Relaxed surfaces of ReVSi4 (P4/mmm)

Miller indices refer to the conventional cell with roughly a = 3.1 Å, c = 7.7 Å. A slab's termination, or an adsorbate's site, needn't be the most stable one. Unless it was free, the lattice is the bulk crystal's, which may come from another functional.

A (110) slab (4 Re, 16 Si and 4 V atoms), relaxed in RPBE:
24
Lattice="4.4988 0 0 0 7.7647 0 0 0 21.3083" pbc="T T F"
Si 0 1.257 7.25
Si 2.249 2.648 7.184
Si 2.249 5.117 7.184
Si 0 6.508 7.25
V 0 3.882 7.341
Re 2.249 0 7.468
Si 2.249 1.34 9.517
Si 0 2.637 9.51
V 2.249 3.882 9.506
Si 0 5.127 9.51
Si 2.249 6.424 9.517
Re 0 0 9.59
Re 2.249 0 11.719
Si 0 1.34 11.791
Si 2.249 2.637 11.799
V 0 3.882 11.802
Si 2.249 5.127 11.799
Si 0 6.424 11.791
Re 0 0 13.84
V 2.249 3.882 13.967
Si 2.249 1.257 14.058
Si 0 2.648 14.124
Si 0 5.117 14.124
Si 2.249 6.508 14.058

A (110) slab with C added as an adsorbate (1 C, 8 Re, 32 Si and 8 V atoms), relaxed in RPBE with the first 24 atoms held:
49
Lattice="4.4988 7.7647 0 -4.4988 7.7647 0 0 0 21.3083" pbc="T T F"
Si -2.249 5.117 5.934
Si 2.249 5.117 5.934
Si -2.249 10.413 5.934
Si 2.249 10.413 5.934
Si 0 1.257 6
Si 0 6.508 6
Si 0 9.022 6
Si 0 14.272 6
V 0 3.882 6.091
V 0 11.647 6.091
Re -2.249 7.765 6.218
Re 2.249 7.765 6.218
Re 0 0 8.34
Si 0 2.637 8.26
V -2.249 3.882 8.256
V 2.249 3.882 8.256
Si 0 5.127 8.26
Si -2.249 6.424 8.267
Si 2.249 6.424 8.267
Re 0 7.765 8.34
Si -2.249 9.105 8.267
Si 2.249 9.105 8.267
Si 0 10.402 8.26
Si 0 12.892 8.26
Si -2.241 5.124 10.538
Si 2.24 5.123 10.538
Re -2.25 7.765 10.483
Re 2.249 7.765 10.483
Si 0 9.136 10.506
Si -2.259 10.406 10.538
Si 2.258 10.406 10.538
V 0 11.647 10.542
Si 0 14.158 10.505
Si 0 1.321 10.566
V 0 3.882 10.59
Si 0 6.444 10.566
Re 0 7.814 12.6
Re 0 15.48 12.599
V -2.126 3.882 12.707
V 2.124 3.883 12.708
Si -2.286 6.498 12.777
Si 2.286 6.498 12.777
Si -2.213 9.032 12.777
Si 2.213 9.032 12.777
C -0.001 3.883 12.852
Si -0.001 10.445 12.892
Si -0.001 12.849 12.892
Si 0.002 2.155 13.481
Si 0.002 5.611 13.486

A (110) slab (8 Re, 32 Si and 8 V atoms), relaxed in RPBE with the first 24 atoms held:
48
Lattice="4.4988 7.7647 0 -4.4988 7.7647 0 0 0 21.3083" pbc="T T F"
Si -2.249 5.117 5.934
Si 2.249 5.117 5.934
Si -2.249 10.413 5.934
Si 2.249 10.413 5.934
Si 0 1.257 6
Si 0 6.508 6
Si 0 9.022 6
Si 0 14.272 6
V 0 3.882 6.091
V 0 11.647 6.091
Re -2.249 7.765 6.218
Re 2.249 7.765 6.218
Re 0 0 8.34
Si 0 2.637 8.26
V -2.249 3.882 8.256
V 2.249 3.882 8.256
Si 0 5.127 8.26
Si -2.249 6.424 8.267
Si 2.249 6.424 8.267
Re 0 7.765 8.34
Si -2.249 9.105 8.267
Si 2.249 9.105 8.267
Si 0 10.402 8.26
Si 0 12.892 8.26
Si 0 1.339 10.54
Si -2.249 5.126 10.548
Si 2.249 5.126 10.548
Si 0 6.425 10.541
Re -2.249 7.765 10.469
Re 2.249 7.765 10.469
Si 0 9.104 10.541
Si -2.249 10.403 10.548
Si 2.249 10.403 10.548
Si 0 14.19 10.541
V 0 3.882 10.552
V 0 11.647 10.552
Re 0 0 12.59
Re 0 7.765 12.59
V -2.249 3.882 12.718
V 2.249 3.882 12.718
Si -2.249 6.507 12.812
Si 2.249 6.507 12.812
Si -2.249 9.022 12.812
Si 2.249 9.022 12.812
Si 0 2.648 12.876
Si 0 5.117 12.876
Si 0 10.412 12.875
Si 0 12.882 12.875

A (110) slab with O added as an adsorbate (1 O, 8 Re, 32 Si and 8 V atoms), relaxed in RPBE with the first 24 atoms held:
49
Lattice="4.4988 7.7647 0 -4.4988 7.7647 0 0 0 21.3083" pbc="T T F"
Si -2.249 5.117 5.934
Si 2.249 5.117 5.934
Si -2.249 10.413 5.934
Si 2.249 10.413 5.934
Si 0 1.257 6
Si 0 6.508 6
Si 0 9.022 6
Si 0 14.272 6
V 0 3.882 6.091
V 0 11.647 6.091
Re -2.249 7.765 6.218
Re 2.249 7.765 6.218
Re 0 0 8.34
Si 0 2.637 8.26
V -2.249 3.882 8.256
V 2.249 3.882 8.256
Si 0 5.127 8.26
Si -2.249 6.424 8.267
Si 2.249 6.424 8.267
Re 0 7.765 8.34
Si -2.249 9.105 8.267
Si 2.249 9.105 8.267
Si 0 10.402 8.26
Si 0 12.892 8.26
Si 0.007 1.35 10.539
Si -2.249 5.128 10.54
Si 2.249 5.119 10.547
Si 0.008 6.43 10.496
Re -2.247 7.761 10.456
Re 2.252 7.758 10.48
Si 0 9.106 10.536
Si -0.005 14.193 10.544
V 0.007 3.881 10.565
Si -2.267 10.402 10.572
Si 2.257 10.397 10.555
V -0.001 11.646 10.578
Re 0.006 0.05 12.591
Re -0.012 7.725 12.577
Si -0.216 5.218 12.735
V 2.205 11.641 12.731
Si -2.325 6.502 12.836
Si 2.29 6.507 12.779
Si -2.211 8.958 12.76
Si 2.204 9.015 12.841
V -2.252 11.624 12.829
Si -0.007 10.396 12.874
Si -0.022 12.889 12.897
Si -0.167 2.582 13.055
O 1.047 3.279 14.099

A (110) slab with O added as an adsorbate (1 O, 8 Re, 32 Si and 8 V atoms), relaxed in RPBE with the first 24 atoms held:
49
Lattice="4.4988 7.7647 0 -4.4988 7.7647 0 0 0 21.3083" pbc="T T F"
Si -2.249 5.117 5.934
Si 2.249 5.117 5.934
Si -2.249 10.413 5.934
Si 2.249 10.413 5.934
Si 0 1.257 6
Si 0 6.508 6
Si 0 9.022 6
Si 0 14.272 6
V 0 3.882 6.091
V 0 11.647 6.091
Re -2.249 7.765 6.218
Re 2.249 7.765 6.218
Re 0 0 8.34
Si 0 2.637 8.26
V -2.249 3.882 8.256
V 2.249 3.882 8.256
Si 0 5.127 8.26
Si -2.249 6.424 8.267
Si 2.249 6.424 8.267
Re 0 7.765 8.34
Si -2.249 9.105 8.267
Si 2.249 9.105 8.267
Si 0 10.402 8.26
Si 0 12.892 8.26
Si -0.015 1.341 10.544
Si -2.248 5.129 10.525
Si 2.242 5.117 10.539
Si 0.003 6.422 10.546
Re -2.238 7.766 10.465
Re 2.249 7.751 10.465
Si 0.007 9.101 10.536
Si -2.26 10.39 10.546
V -0.006 11.646 10.538
Si 0 14.183 10.518
V -0.01 3.872 10.566
Si 2.248 10.387 10.6
Re -4.483 7.739 12.563
Re 0.058 7.769 12.605
V -2.259 11.622 12.728
V 2.202 11.69 12.745
Si 2.276 6.444 12.794
Si -2.229 6.487 12.778
Si -2.191 8.995 12.836
Si -0.007 10.413 12.82
Si -0.006 12.895 12.845
Si 0.038 5.16 12.861
Si 0.14 2.532 12.954
Si 2.308 8.909 13.011
O -1.426 2.584 13.901

A (110) slab with O added as an adsorbate (1 O, 8 Re, 32 Si and 8 V atoms), relaxed in RPBE with the first 24 atoms held:
49
Lattice="4.4988 7.7647 0 -4.4988 7.7647 0 0 0 21.3083" pbc="T T F"
Si -2.249 5.117 5.934
Si 2.249 5.117 5.934
Si -2.249 10.413 5.934
Si 2.249 10.413 5.934
Si 0 1.257 6
Si 0 6.508 6
Si 0 9.022 6
Si 0 14.272 6
V 0 3.882 6.091
V 0 11.647 6.091
Re -2.249 7.765 6.218
Re 2.249 7.765 6.218
Re 0 0 8.34
Si 0 2.637 8.26
V -2.249 3.882 8.256
V 2.249 3.882 8.256
Si 0 5.127 8.26
Si -2.249 6.424 8.267
Si 2.249 6.424 8.267
Re 0 7.765 8.34
Si -2.249 9.105 8.267
Si 2.249 9.105 8.267
Si 0 10.402 8.26
Si 0 12.892 8.26
Si 0.005 1.342 10.532
Si -2.249 5.128 10.541
Si 2.249 5.123 10.544
Si 0.005 6.423 10.532
Re 2.249 7.747 10.487
Re -2.249 7.782 10.487
Si -0.005 9.107 10.532
Si -2.249 10.407 10.544
Si 2.249 10.401 10.541
Si -0.005 14.187 10.532
V 0.003 3.882 10.557
V -0.003 11.647 10.557
Re 0 0 12.582
Re 0 7.765 12.582
V -2.249 3.882 12.736
Si -0.064 2.606 12.824
Si -0.064 5.159 12.824
Si -2.249 6.508 12.833
Si 2.249 6.527 12.817
Si -2.249 9.002 12.817
Si 2.249 9.022 12.833
Si 0.064 10.371 12.824
Si 0.064 12.923 12.824
V 2.249 3.882 13.098
O 2.249 3.882 14.726
